Relaxed point defects in Sr3ZnON2 (P4/mmm)

Each is one defect in a periodic cell, named by the atoms that it adds and removes. Nearby atoms may have rearranged, and its site needn't be the most stable one. Unless it was free, the lattice is the bulk crystal's, which may come from another functional.

N in place of one Zn atom (N17O8Sr24Zn7, charge +2, atomic moments summing to 0.6 μB), loosely relaxed in r2SCAN:
56
Lattice="-7.6037 -7.6037 0 7.6037 -7.6037 0 0 -7.6037 8.9087" pbc="T T T"
O 1.844 -13.346 0.002
Sr -0.016 -7.618 0.013
O 5.725 -5.743 0.001
O -1.869 -1.88 0.002
O 1.858 -1.873 0
Sr -1.892 -9.501 2.413
Sr 1.888 -9.496 2.412
Sr -1.895 -5.716 2.412
Sr 1.877 -5.708 2.405
Sr 1.95 -13.267 2.466
Sr -1.952 -13.248 2.455
Sr -5.65 -9.556 2.452
Sr 5.636 -9.556 2.461
N -3.807 -11.408 2.594
N -0.001 -11.449 2.586
N 3.801 -11.403 2.593
N -3.837 -7.609 2.585
N 0 -7.602 2.589
N 3.864 -7.592 2.594
N -0.006 -3.729 2.597
N 0.212 -15.004 3.736
Zn -3.81 -11.413 4.428
Zn -0.008 -11.427 4.418
Zn 3.797 -11.411 4.426
Zn -3.82 -7.612 4.418
Zn -0.005 -7.611 4.419
Zn 3.81 -7.607 4.423
Zn -0.003 -3.794 4.426
N -0.216 -15.404 4.836
N -0.038 -15.245 6.079
N 3.754 -15.221 6.246
N -0.016 -11.454 6.247
N 0.002 -19.003 6.253
N -3.786 -15.222 6.251
N -3.812 -11.415 6.261
N 3.788 -11.422 6.256
N -0.015 -7.618 6.252
Sr -1.95 -17.17 6.414
Sr 1.939 -17.17 6.423
Sr -5.702 -13.324 6.423
Sr -1.97 -13.27 6.42
Sr 1.932 -13.271 6.396
Sr 5.691 -13.312 6.417
Sr -1.916 -9.512 6.421
Sr 1.895 -9.516 6.42
Sr -0.004 -7.61 8.722
Sr -0.019 -19.015 8.881
O -1.908 -17.101 8.864
O 1.884 -17.107 8.858
Sr -3.829 -15.208 8.879
Sr 3.807 -15.223 8.883
O -1.896 -13.325 8.857
O 1.887 -13.333 8.85
Sr -3.805 -11.409 8.884
Sr 0.003 -11.411 8.889
Sr 3.788 -11.412 8.871

N in place of one Zn atom (N17O8Sr24Zn7, charge -2, atomic moments summing to 0.6 μB), loosely relaxed in r2SCAN:
56
Lattice="-7.6037 -7.6037 0 7.6037 -7.6037 0 0 -7.6037 8.9087" pbc="T T T"
Sr -0.007 -11.411 0.001
Sr 3.788 -7.613 0
Sr -0.003 -3.81 -0.001
O -1.951 -9.553 0.053
O 1.944 -9.561 0.06
Sr 0.01 -7.608 0.148
O -1.955 -5.666 0.053
O 1.951 -5.661 0.061
N -0.016 -15.212 2.248
Sr -1.888 -13.319 2.466
Sr 1.852 -13.32 2.477
Sr -5.756 -9.504 2.478
Sr -1.926 -9.519 2.47
Sr 1.9 -9.53 2.47
Sr 5.716 -9.502 2.466
Sr -1.927 -5.706 2.47
Sr 1.897 -5.692 2.471
N -3.823 -11.408 2.65
N -0.021 -11.408 2.606
N 3.784 -11.416 2.65
N -3.86 -7.611 2.619
N 3.8 -7.609 2.608
N -0.024 -3.812 2.605
N -0.029 -7.611 2.691
N -0.157 -15.212 3.521
Zn -0.008 -11.424 4.448
Zn 7.59 -11.404 4.447
Zn 3.796 -7.611 4.44
Zn 3.785 -15.213 4.452
Zn -3.805 -11.409 4.482
Zn 3.798 -11.414 4.482
Zn -0.008 -7.607 4.499
N 0.009 -19.028 6.284
N -3.8 -15.214 6.266
N 3.822 -15.212 6.277
N -3.793 -11.414 6.301
N 0.008 -11.4 6.284
N 3.807 -11.413 6.301
N 0.015 -7.61 6.307
Sr -1.763 -16.997 6.44
Sr -1.761 -13.436 6.441
Sr 1.792 -17.003 6.461
Sr 1.786 -13.427 6.463
Sr -5.68 -13.291 6.459
Sr 5.686 -13.282 6.457
Sr -1.918 -9.539 6.455
Sr 1.921 -9.533 6.459
N 0.023 -15.219 6.748
Sr -0.011 -7.612 8.786
Sr -3.791 -15.212 8.907
O -5.681 -13.299 8.9
O 5.675 -13.302 8.889
Sr -3.808 -11.418 8.892
Sr 3.802 -11.406 8.893
O -1.924 -9.527 8.888
O 1.921 -9.527 8.901

Sr in place of one O atom (N16O7Sr25Zn8, charge +2), relaxed in r2SCAN:
56
Lattice="-7.6037 -7.6037 0 7.6037 -7.6037 0 0 -7.6037 8.9087" pbc="T T T"
Sr -3.709 -7.653 0.013
Sr 3.799 -7.594 0.01
Sr 0.032 -7.49 0.028
O -1.867 -5.704 0.013
O 1.883 -5.702 0.001
Sr 0.029 -3.917 0.028
Sr -3.71 -3.758 0.013
Sr 3.805 -3.815 0.009
O -1.901 -9.407 0.05
O 1.919 -9.372 0.06
O -1.905 -1.999 0.05
O 1.921 -2.039 0.06
Sr 0.024 -10.835 0.265
Sr 0.025 -0.578 0.264
Sr -1.862 -13.307 2.394
Sr 1.949 -5.707 2.438
Sr 1.884 -13.308 2.527
Sr -5.641 -9.584 2.538
Sr 5.682 -9.58 2.54
Sr -1.924 -9.433 2.54
Sr 1.964 -9.426 2.539
Sr -1.913 -5.705 2.453
N -3.749 -11.408 2.611
N 3.782 -11.41 2.618
N -3.822 -7.602 2.618
N 3.857 -7.604 2.611
N 0.008 -15.253 2.655
N 0.008 -11.361 2.657
N 0.014 -7.577 2.684
N 0.016 -3.832 2.681
Zn -3.662 -15.262 4.425
Zn 3.716 -15.265 4.435
Zn -3.663 -11.356 4.425
Zn 3.714 -11.35 4.435
Zn 0.008 -15.244 4.482
Zn -7.585 -11.445 4.503
Zn 0.007 -11.375 4.484
Zn 0.014 -7.57 4.505
Sr -5.284 -13.308 6.076
Sr 5.289 -13.306 6.196
N 0.031 -19.025 6.338
N -3.699 -15.233 6.256
N 0.017 -15.234 6.311
N 3.741 -15.244 6.261
N -3.699 -11.385 6.256
N 0.018 -11.384 6.313
N 3.739 -11.372 6.261
N 0.028 -7.592 6.34
Sr -1.875 -17.118 6.48
Sr 1.923 -17.122 6.493
Sr -1.813 -13.309 6.46
Sr 1.832 -13.31 6.456
Sr -1.873 -9.501 6.479
Sr 1.921 -9.494 6.492
Sr 0.019 -20.91 7.742
O 5.546 -13.311 8.801

Sr in place of one O atom (N16O7Sr25Zn8, charge +4), relaxed in r2SCAN:
56
Lattice="-7.6037 -7.6037 0 7.6037 -7.6037 0 0 -7.6037 8.9087" pbc="T T T"
O -1.904 -13.31 0.046
Sr -0.083 -11.28 0.011
Sr 3.884 -11.282 0.011
O 1.903 -9.512 0.023
Sr 0.088 -7.608 0.001
Sr 3.713 -7.6 0.002
O -1.908 -5.71 0.041
Sr -0.09 -3.886 0.006
Sr 3.878 -3.887 0.005
O -1.783 -9.585 0.053
O 5.58 -9.577 0.05
Sr -3.319 -7.822 0.243
Sr 7.121 -7.81 0.241
Sr 1.893 -5.687 2.322
Sr -5.703 -9.434 2.407
Sr -1.918 -13.285 2.528
Sr 1.896 -9.524 2.484
Sr -1.89 -5.678 2.522
N -3.812 -11.369 2.633
N 0.023 -11.442 2.635
N 3.757 -11.44 2.643
Sr -1.802 -9.535 2.566
Sr 5.585 -9.534 2.563
N -0.009 -3.76 2.615
N -0.046 -15.202 2.653
N -3.778 -7.592 2.661
N 0.012 -7.589 2.689
N 3.766 -7.582 2.71
Sr 1.895 -13.332 2.765
Zn -3.659 -11.225 4.435
Zn 7.447 -11.221 4.42
Zn -3.845 -15.211 4.526
Zn -0.045 -15.219 4.486
Zn -0.015 -11.424 4.474
Zn 3.815 -11.426 4.48
Zn -3.76 -7.615 4.494
Zn 0.031 -7.605 4.506
Sr -5.715 -12.876 5.425
N 0.024 -18.97 6.258
N -0.038 -15.195 6.309
N 3.846 -15.205 6.32
N -3.83 -11.367 6.275
N -0.026 -11.393 6.303
N 3.832 -11.393 6.31
N 0.138 -7.479 6.347
N -3.91 -15.104 6.369
Sr 1.9 -9.668 6.418
Sr -1.901 -17.093 6.46
Sr 1.893 -17.052 6.468
Sr -1.946 -13.296 6.478
Sr 1.905 -13.322 6.462
Sr 5.737 -13.3 6.482
Sr -1.894 -9.491 6.462
Sr -5.694 -14.49 7.754
O -5.704 -16.625 8.853
O 1.897 -13.282 8.877

Sr in place of one O atom (N16O7Sr25Zn8, charge +3, atomic moments summing to 0.3 μB), relaxed in r2SCAN:
56
Lattice="-7.6037 -7.6037 0 7.6037 -7.6037 0 0 -7.6037 8.9087" pbc="T T T"
O -1.925 -9.369 0.049
Sr -3.698 -7.667 0.006
Sr 3.797 -7.598 0.006
Sr 0.029 -7.478 0.016
O -1.873 -5.706 0.012
Sr 0.023 -3.93 0.016
Sr 3.805 -3.811 0.006
Sr -3.695 -3.743 0.006
O -1.926 -2.036 0.049
O 1.914 -9.391 0.05
O 1.913 -2.023 0.05
Sr -0.045 -10.782 0.25
Sr -0.044 -0.628 0.251
Sr -1.862 -13.307 2.395
Sr 1.941 -5.707 2.408
Sr -5.646 -9.575 2.533
Sr 1.958 -9.435 2.533
Sr -1.916 -5.703 2.458
N 0.013 -15.244 2.627
Sr 1.892 -13.309 2.592
N -3.754 -11.409 2.628
N 0.014 -11.372 2.626
N 3.773 -11.42 2.612
Sr 5.674 -9.595 2.552
Sr -1.931 -9.421 2.552
N -3.829 -7.592 2.611
N 3.853 -7.605 2.628
N 0.013 -7.579 2.72
N 0.015 -3.83 2.72
Zn -3.658 -15.285 4.437
Zn 3.733 -15.252 4.434
Zn 3.731 -11.364 4.435
Zn -3.659 -11.332 4.437
Zn 0.007 -19.045 4.54
Zn 0.003 -15.241 4.463
Zn 0.004 -11.376 4.462
Zn 0.007 -7.569 4.54
Sr -5.319 -13.308 5.885
Sr 5.353 -13.308 6.24
N -3.723 -15.217 6.273
N 0.01 -15.24 6.291
N 3.761 -15.24 6.259
N -3.724 -11.399 6.273
N 0.012 -11.378 6.29
N 3.759 -11.377 6.261
N 0.052 -19.065 6.386
Sr 1.845 -13.31 6.45
N 0.052 -7.551 6.386
Sr -1.884 -17.113 6.465
Sr 1.923 -17.115 6.484
Sr -1.824 -13.308 6.453
Sr -1.882 -9.505 6.464
Sr 1.923 -9.5 6.484
Sr 0.134 -20.911 7.829
O 5.608 -13.311 8.8
O 1.884 -13.305 8.9

Sr in place of one N atom (N15O8Sr25Zn8, charge +1, atomic moments summing to 0.7 μB), loosely relaxed in r2SCAN:
56
Lattice="-7.6037 -7.6037 0 7.6037 -7.6037 0 0 -7.6037 8.9087" pbc="T T T"
Sr 0.045 -11.388 0.012
O -1.901 -9.518 0.035
O 1.906 -9.513 0.009
Sr -0.034 -7.6 0.001
O -1.909 -5.69 0.035
O 1.912 -5.696 0.009
Sr 0.043 -3.829 0.012
O -1.81 -13.305 0.176
O 5.802 -9.506 0.175
Sr 6.012 -7.604 1.598
Sr 1.901 -13.29 2.456
Sr -5.701 -9.523 2.455
Sr 1.916 -9.489 2.462
Sr -1.893 -9.379 2.466
N 3.812 -7.605 2.526
Sr -1.89 -5.83 2.466
Sr 1.911 -5.721 2.463
N 0.018 -11.306 2.644
N -3.86 -7.603 2.628
N 0.016 -7.606 2.611
N 0.019 -3.9 2.643
Sr -2.004 -12.729 2.708
N 3.709 -11.566 2.706
N -3.898 -11.251 2.706
Sr 5.599 -10.083 2.706
Zn -3.596 -15.209 4.396
Zn 0.049 -7.605 4.43
Zn -0.261 -15.21 4.503
Zn 3.775 -15.207 4.468
Zn 3.743 -11.576 4.542
Zn -7.549 -11.456 4.492
Zn 0.053 -11.351 4.493
Zn -3.869 -11.242 4.542
N 0.065 -7.606 6.243
N 0.031 -19.072 6.323
N -3.774 -15.207 6.254
N 3.825 -15.206 6.297
N 3.843 -11.467 6.348
N -3.762 -11.351 6.348
N 0.03 -11.34 6.323
Sr 1.824 -17.08 6.425
N 0.027 -15.21 6.405
Sr -5.584 -13.258 6.353
Sr 1.82 -13.337 6.425
Sr 2.024 -9.556 6.352
Sr -1.847 -17.111 6.459
Sr -1.843 -13.306 6.459
Sr 5.737 -13.334 6.539
Sr -1.872 -9.479 6.539
Sr -7.12 -15.207 8.526
Sr 3.517 -15.211 8.796
Sr -3.82 -18.976 8.898
O -5.618 -17.112 8.863
Sr -3.687 -15.212 8.87
O -5.611 -13.306 8.864
Sr -3.821 -11.433 8.899

Sr in place of one N atom (N15O8Sr25Zn8, charge +3), loosely relaxed in r2SCAN:
56
Lattice="-7.6037 -7.6037 0 7.6037 -7.6037 0 0 -7.6037 8.9087" pbc="T T T"
Sr 0.02 -11.389 0.026
O -1.889 -9.496 0.034
O 1.878 -9.498 0.009
Sr -0.044 -7.605 0.002
O -1.892 -5.719 0.033
O 1.881 -5.711 0.012
Sr 0.014 -3.818 0.027
O -1.837 -13.268 0.176
O 5.759 -9.552 0.177
Sr 6.027 -7.61 1.443
Sr 1.935 -13.27 2.462
Sr -5.669 -9.541 2.46
Sr 1.899 -9.501 2.456
Sr -1.889 -9.397 2.482
Sr -1.89 -5.811 2.481
Sr 1.9 -5.708 2.46
N -3.872 -7.605 2.635
N 0.05 -7.603 2.605
N 3.955 -7.607 2.592
N 3.721 -11.552 2.703
N 0.014 -11.366 2.672
N -3.881 -11.264 2.697
N 0.016 -3.842 2.675
Sr -2.043 -12.8 2.753
Sr 5.558 -10.02 2.757
Zn -3.69 -15.209 4.434
Zn -0.092 -15.213 4.388
Zn 0.042 -7.603 4.425
Zn 3.768 -15.207 4.474
Zn 3.741 -11.583 4.537
Zn -7.552 -11.46 4.51
Zn 0.05 -11.348 4.507
Zn -3.866 -11.236 4.532
N 0.001 -15.21 6.227
N 0.032 -7.607 6.232
N 0.025 -19.039 6.328
N -3.781 -15.206 6.254
N 3.799 -15.207 6.305
N 3.834 -11.457 6.337
N -3.773 -11.358 6.332
N 0.025 -11.373 6.326
Sr 1.853 -17.096 6.442
Sr 1.852 -13.319 6.444
Sr -5.588 -13.228 6.363
Sr 2.019 -9.583 6.368
Sr -1.873 -17.13 6.494
Sr -1.869 -13.284 6.492
Sr 5.723 -13.33 6.528
Sr -1.886 -9.486 6.532
Sr -7.02 -15.2 8.473
Sr 3.474 -15.211 8.785
Sr -3.802 -18.988 8.904
O -5.627 -17.116 8.89
Sr -3.677 -15.211 8.897
O -5.615 -13.296 8.889
Sr -3.794 -11.419 8.905

Sr in place of one N atom (N15O8Sr25Zn8, charge -1, atomic moments summing to 0.7 μB), relaxed in r2SCAN:
56
Lattice="-7.6037 -7.6037 0 7.6037 -7.6037 0 0 -7.6037 8.9087" pbc="T T T"
O 1.955 -9.476 0.01
Sr -3.857 -7.529 0.035
Sr 3.785 -3.804 0.006
O -1.994 -9.5 0.153
Sr 5.417 -9.566 2.103
Sr -1.927 -13.206 2.433
Sr 1.984 -13.165 2.416
Sr -5.559 -9.556 2.374
Sr 1.954 -5.765 2.386
Sr -1.874 -5.687 2.426
N -0.002 -11.374 2.542
Sr 1.815 -9.467 2.453
Sr -1.846 -9.442 2.538
N 0.014 -7.629 2.529
N -3.805 -11.412 2.581
N 3.787 -11.377 2.592
N -3.821 -7.553 2.558
N 3.868 -7.58 2.577
N -0.088 -3.551 2.628
Zn -3.725 -15.215 4.421
Zn 3.657 -15.145 4.411
Zn 0.041 -11.568 4.407
Zn -3.886 -11.422 4.424
Zn 3.844 -11.32 4.438
Zn 0.069 -7.259 4.416
Zn 0.221 -4.562 4.384
Sr -0.564 -17.187 4.468
Zn 0.272 -14.548 4.515
N -0.068 -18.838 6.172
N -0.108 -15.273 6.291
N -3.825 -15.187 6.257
N 3.813 -15.134 6.256
N -3.817 -11.393 6.253
N 0.001 -11.37 6.263
N 3.802 -11.348 6.276
Sr -1.878 -9.465 6.287
N -0.007 -7.622 6.307
Sr -5.663 -13.32 6.433
Sr -1.878 -13.292 6.431
Sr 5.726 -13.246 6.394
Sr 1.836 -9.462 6.37
Sr 1.937 -17.05 6.48
Sr 1.962 -13.213 6.455
Sr -2.123 -17.025 6.776
O -1.97 -9.468 8.711
Sr -0.015 -7.584 8.721
Sr 3.803 -15.153 8.797
Sr -3.842 -11.409 8.776
O 1.906 -9.462 8.842
O -1.894 -20.887 8.883
O 1.858 -20.9 8.887
Sr -0.011 -18.979 8.88
Sr 0.004 -15.156 8.891
O 1.906 -13.256 8.874
O -1.937 -13.248 8.887
Sr 0.007 -11.365 8.856

Sr in place of one N atom (N15O8Sr25Zn8, charge +2, atomic moments summing to 0.3 μB), relaxed in r2SCAN:
56
Lattice="-7.6037 -7.6037 0 7.6037 -7.6037 0 0 -7.6037 8.9087" pbc="T T T"
Sr 0.035 -11.398 0.019
O -1.891 -9.509 0.028
O 1.889 -9.509 0.009
O -1.898 -5.701 0.028
O 1.894 -5.699 0.009
Sr 0.033 -3.817 0.019
O -1.831 -13.276 0.191
O 5.777 -9.537 0.191
Sr 6.02 -7.604 1.532
Sr 1.929 -13.293 2.451
Sr -5.672 -9.519 2.451
Sr 1.904 -9.495 2.459
Sr -1.895 -9.395 2.467
N 3.821 -7.606 2.526
Sr -1.891 -5.814 2.467
Sr 1.901 -5.716 2.458
N -3.846 -7.603 2.633
N 0.015 -7.606 2.599
N 3.718 -11.555 2.704
N 0.011 -11.359 2.669
N -3.887 -11.261 2.703
Sr 5.567 -10.035 2.749
N 0.013 -3.848 2.67
Sr -2.037 -12.779 2.75
Zn -3.639 -15.209 4.389
Zn 0.042 -7.604 4.419
Zn -0.24 -15.209 4.46
Zn 3.785 -15.207 4.474
Zn 3.744 -11.583 4.537
Zn -7.55 -11.467 4.505
Zn 0.052 -11.344 4.503
Zn -3.865 -11.231 4.536
N -3.772 -15.207 6.235
N 0.062 -7.605 6.23
N 0.028 -19.046 6.324
N 0.039 -15.21 6.317
N 3.825 -15.207 6.304
N 3.846 -11.46 6.338
N -3.758 -11.356 6.338
N 0.027 -11.368 6.322
Sr 1.85 -17.09 6.44
Sr 1.848 -13.327 6.44
Sr -5.582 -13.25 6.355
Sr 2.024 -9.562 6.354
Sr -1.864 -17.116 6.478
Sr -1.861 -13.301 6.478
Sr 5.733 -13.334 6.55
Sr -1.874 -9.479 6.55
Sr -7.082 -15.207 8.51
Sr 3.501 -15.21 8.802
Sr -3.809 -18.985 8.903
O -5.609 -17.115 8.865
Sr -3.68 -15.212 8.876
Sr -0.034 -15.205 8.906
O -5.602 -13.303 8.867
Sr -3.81 -11.425 8.903

Zn in place of one O atom (N16O7Sr24Zn9, charge +2), loosely relaxed in r2SCAN:
56
Lattice="-7.6037 -7.6037 0 7.6037 -7.6037 0 0 -7.6037 8.9087" pbc="T T T"
Sr -0.21 -11.205 0.013
Sr 3.969 -11.227 0.009
O 1.877 -9.478 0.001
Sr -3.623 -7.806 0.005
Sr 7.389 -7.81 0.012
Sr 0.013 -7.565 -0.001
O 5.656 -5.703 0.001
O 1.871 -1.93 0.002
Sr -1.91 -13.311 2.446
Sr -5.722 -9.486 2.443
Sr 1.882 -9.518 2.449
Sr -1.928 -5.704 2.448
Sr 1.884 -5.711 2.397
Sr -1.919 -9.502 2.497
Sr 5.686 -9.511 2.506
N -0.014 -15.2 2.599
N -3.819 -11.401 2.65
N -0.014 -11.416 2.6
N 3.777 -11.413 2.603
N -3.825 -7.599 2.608
N -0.021 -7.608 2.653
N 3.788 -7.614 2.65
N -0.017 -3.801 2.653
Sr 1.887 -13.31 2.867
Zn -0.034 -15.224 4.442
Zn -0.037 -11.392 4.442
Zn 3.806 -11.386 4.445
Zn -3.798 -7.63 4.45
Zn -3.79 -11.375 4.469
Zn 7.562 -11.387 4.472
Zn -0.039 -7.625 4.472
Zn 3.813 -7.637 4.469
Sr -5.712 -13.309 5.901
N 0 -19.02 6.318
N -3.825 -15.187 6.313
N -0.018 -15.223 6.263
N 3.798 -15.219 6.272
N -3.823 -11.423 6.313
N -0.018 -11.395 6.264
N 3.798 -11.405 6.267
N 0.004 -7.595 6.318
Sr -1.925 -17.107 6.4
Sr -1.914 -9.504 6.398
Sr 1.892 -17.124 6.464
Sr -1.914 -13.312 6.462
Sr 1.885 -13.311 6.467
Sr 5.707 -13.312 6.465
Sr 1.901 -9.488 6.47
Zn -5.742 -13.309 8.765
O -1.91 -17.106 8.903
O 5.681 -17.122 8.906
Sr 3.755 -15.178 8.907
O -1.903 -13.308 8.908
O 1.89 -13.307 8.894
Sr 0.015 -11.446 8.907
Sr 3.755 -11.427 8.902

Zn in place of one O atom (N16O7Sr24Zn9, charge +1, atomic moments summing to 0.4 μB), relaxed in r2SCAN:
56
Lattice="-7.6037 -7.6037 0 7.6037 -7.6037 0 0 -7.6037 8.9087" pbc="T T T"
Sr 3.962 -11.244 0.013
Sr -3.64 -7.769 0.012
Sr 3.756 -7.577 0
O 5.628 -5.705 0.008
Sr 3.755 -3.834 -0.001
Sr -1.898 -13.308 2.445
Sr -5.714 -9.483 2.444
Sr 1.892 -9.53 2.444
Sr -1.93 -5.706 2.437
Sr 1.88 -5.705 2.424
Sr -1.91 -9.519 2.489
Sr 5.693 -9.493 2.489
N -0.003 -15.197 2.601
N -3.814 -11.406 2.636
N -0.002 -11.42 2.6
N -0.011 -7.613 2.582
N 3.789 -7.606 2.638
N -0.013 -3.799 2.581
N 3.816 -11.379 2.665
N -3.787 -7.634 2.666
Sr 1.955 -13.309 2.874
Zn -0.035 -15.216 4.442
Zn -0.036 -11.4 4.441
Zn 7.541 -11.356 4.403
Zn -0.061 -7.661 4.404
Zn -3.804 -11.39 4.46
Zn 3.839 -11.354 4.495
Zn -3.764 -7.654 4.496
Zn 3.799 -7.624 4.461
Sr -5.789 -13.309 6.003
N -0.045 -18.983 6.233
N -0.045 -7.635 6.234
N -3.836 -15.2 6.302
N -0.022 -15.206 6.266
N 3.784 -15.216 6.318
N -3.835 -11.418 6.301
N -0.024 -11.411 6.264
N 3.784 -11.4 6.317
Sr -1.923 -17.098 6.415
Sr -1.923 -9.519 6.415
Sr 1.879 -17.132 6.462
Sr -1.943 -13.31 6.462
Sr 1.891 -13.307 6.477
Sr 5.703 -13.308 6.47
Sr 1.877 -9.486 6.463
Sr -0.19 -18.85 8.889
O -1.916 -17.112 8.907
O 1.882 -17.111 8.907
O 5.688 -17.11 8.906
Sr 7.414 -15.373 8.889
Sr 0.013 -15.18 8.897
Zn -5.714 -13.311 8.888
O -1.861 -13.308 8.899
O 1.885 -13.31 8.906
Sr 0.015 -11.435 8.896
O 1.883 -9.507 8.908

Zn in place of one O atom (N16O7Sr24Zn9, charge -1, atomic moments summing to 0.4 μB), loosely relaxed in r2SCAN:
56
Lattice="-7.6037 -7.6037 0 7.6037 -7.6037 0 0 -7.6037 8.9087" pbc="T T T"
Sr 3.943 -11.258 0.003
Sr -3.66 -7.755 0.003
Sr 3.758 -7.569 0
Sr 0.036 -3.845 -0.001
Sr 3.764 -3.841 -0.001
Sr -1.886 -13.307 2.434
Sr -5.711 -9.483 2.431
Sr 1.895 -9.529 2.43
Sr -1.936 -5.705 2.424
Sr 1.892 -5.707 2.444
Sr -1.906 -9.509 2.48
Sr 5.7 -9.507 2.48
N -3.815 -11.414 2.581
N -0.009 -7.602 2.584
N 3.791 -7.601 2.582
N -0.007 -3.81 2.583
N -0.036 -15.237 2.668
N -0.035 -11.379 2.668
N 3.825 -11.377 2.662
N -3.779 -7.636 2.663
Sr 1.885 -13.309 2.784
Zn -3.762 -11.366 4.408
Zn 7.564 -11.369 4.412
Zn -0.041 -7.647 4.413
Zn 3.843 -7.649 4.409
Zn -0.043 -15.251 4.497
Zn -0.043 -11.362 4.496
Zn 3.838 -11.368 4.491
Zn -3.764 -7.642 4.493
Sr -5.692 -13.309 6.115
N -0.026 -18.98 6.242
N -3.77 -15.237 6.237
N -3.77 -11.381 6.236
N -0.028 -7.637 6.243
N 0.008 -15.206 6.324
N 3.806 -15.201 6.322
N 0.007 -11.411 6.324
N 3.805 -11.414 6.32
Sr -1.903 -17.112 6.416
Sr -1.903 -9.507 6.416
Sr 1.907 -17.133 6.465
Sr -1.918 -13.309 6.462
Sr 1.902 -13.308 6.453
Sr 5.736 -13.307 6.473
Sr 1.905 -9.483 6.468
Sr -0.148 -18.867 8.903
O -1.9 -17.109 8.902
O 1.896 -17.01 8.901
Sr 0.039 -15.166 8.908
Zn -5.706 -13.311 8.903
O -1.814 -13.31 8.899
O 1.902 -13.307 8.902
O 5.609 -13.312 8.905
O 1.899 -9.613 8.904
O -1.902 -9.507 8.902
Sr -0.147 -7.753 8.904

Zn in place of one N atom (N15O8Sr24Zn9, charge +1), relaxed in r2SCAN:
56
Lattice="-7.6037 -7.6037 0 7.6037 -7.6037 0 0 -7.6037 8.9087" pbc="T T T"
O -1.936 -9.539 0.054
O 1.937 -9.544 0.055
Sr -0.019 -7.608 0.12
O -1.934 -5.674 0.056
O 1.934 -5.668 0.057
Sr -2.052 -13.171 2.406
Sr 2.033 -13.175 2.398
Sr -5.571 -9.642 2.398
Sr 5.555 -9.647 2.404
Sr -1.893 -9.492 2.461
Sr 1.883 -9.497 2.461
Sr -1.898 -5.718 2.462
Sr 1.89 -5.714 2.462
Zn -0.029 -15.213 2.589
N -0.009 -11.482 2.624
N -3.806 -11.403 2.61
N 3.795 -11.409 2.612
N -3.884 -7.607 2.624
N -0.009 -7.603 2.613
N 3.857 -7.608 2.622
N -0.008 -3.73 2.621
Zn -3.8 -11.401 4.447
Zn 3.803 -11.413 4.448
Zn 0.008 -7.607 4.417
Zn 0.001 -18.946 4.455
Zn -3.729 -15.21 4.458
Zn 3.745 -15.209 4.457
Zn 0.001 -11.475 4.457
Zn -0.061 -15.196 4.851
N 0.022 -7.606 6.212
N 0.009 -19.001 6.28
N -3.774 -15.209 6.286
N 3.811 -15.209 6.279
N -3.791 -11.405 6.258
N 0.009 -11.417 6.282
N 3.815 -11.408 6.259
Sr -5.677 -13.289 6.396
Sr 5.692 -13.289 6.398
Sr -1.912 -9.525 6.401
Sr 1.928 -9.525 6.398
Sr -1.901 -17.121 6.53
Sr 1.91 -17.109 6.526
Sr -1.905 -13.294 6.533
Sr 1.914 -13.306 6.529
N 0.043 -15.208 6.619
Sr -0.007 -7.605 8.603
O -5.678 -13.284 8.845
O 5.679 -13.278 8.849
Sr 3.799 -11.412 8.85
O -1.934 -9.538 8.849
O 1.933 -9.533 8.846
Sr 0.01 -19.047 8.895
Sr -3.84 -15.207 8.893
Sr 3.842 -15.206 8.895
Sr -3.805 -11.408 8.85
Sr 0.007 -11.362 8.895

Zn in place of one N atom (N15O8Sr24Zn9, charge -1, atomic moments summing to 0.8 μB), relaxed in r2SCAN:
56
Lattice="-7.6037 -7.6037 0 7.6037 -7.6037 0 0 -7.6037 8.9087" pbc="T T T"
O 1.935 -9.557 0.049
O -1.958 -9.545 0.042
O -1.959 -5.667 0.043
Sr -0.022 -7.606 0.139
O 1.931 -5.652 0.05
Sr -2.051 -13.175 2.398
Sr 1.997 -13.199 2.405
Sr -5.603 -9.614 2.405
Sr 5.552 -9.642 2.397
Sr -1.911 -9.493 2.456
Sr 1.868 -9.499 2.455
Sr -1.91 -5.717 2.456
Sr 1.871 -5.715 2.456
N -3.831 -11.4 2.632
N -0.025 -11.408 2.572
N 3.772 -11.416 2.632
N -3.808 -7.606 2.581
N 3.777 -7.608 2.578
N -0.022 -3.805 2.571
Zn -0.056 -15.214 2.709
N -0.026 -7.606 2.656
Zn -0.009 -18.918 4.421
Zn -3.726 -15.21 4.426
Zn 3.691 -15.21 4.429
Zn -0.009 -11.504 4.423
Zn -3.823 -11.402 4.466
Zn 3.78 -11.41 4.466
Zn 0.004 -7.606 4.459
Zn 0.055 -15.202 4.904
N -0.003 -19.025 6.263
N -3.816 -15.208 6.269
N 3.815 -15.211 6.268
N -3.805 -11.409 6.281
N -0.001 -11.394 6.265
N 3.799 -11.401 6.281
N 0.001 -7.603 6.265
Sr -5.692 -13.293 6.392
Sr 5.677 -13.288 6.393
Sr -1.92 -9.526 6.393
Sr 1.909 -9.518 6.394
Sr -1.872 -17.076 6.477
Sr 1.868 -17.09 6.497
Sr -1.876 -13.339 6.479
Sr 1.875 -13.328 6.499
N 0.009 -15.208 6.731
Sr -0.015 -7.604 8.666
O -5.697 -13.289 8.832
O 5.654 -13.27 8.831
O -1.96 -9.544 8.831
O 1.914 -9.53 8.833
Sr -0.013 -19.021 8.891
Sr -3.835 -15.209 8.885
Sr 3.796 -15.204 8.895
Sr -3.816 -11.418 8.85
Sr -0.019 -11.387 8.891
Sr 3.792 -11.402 8.85
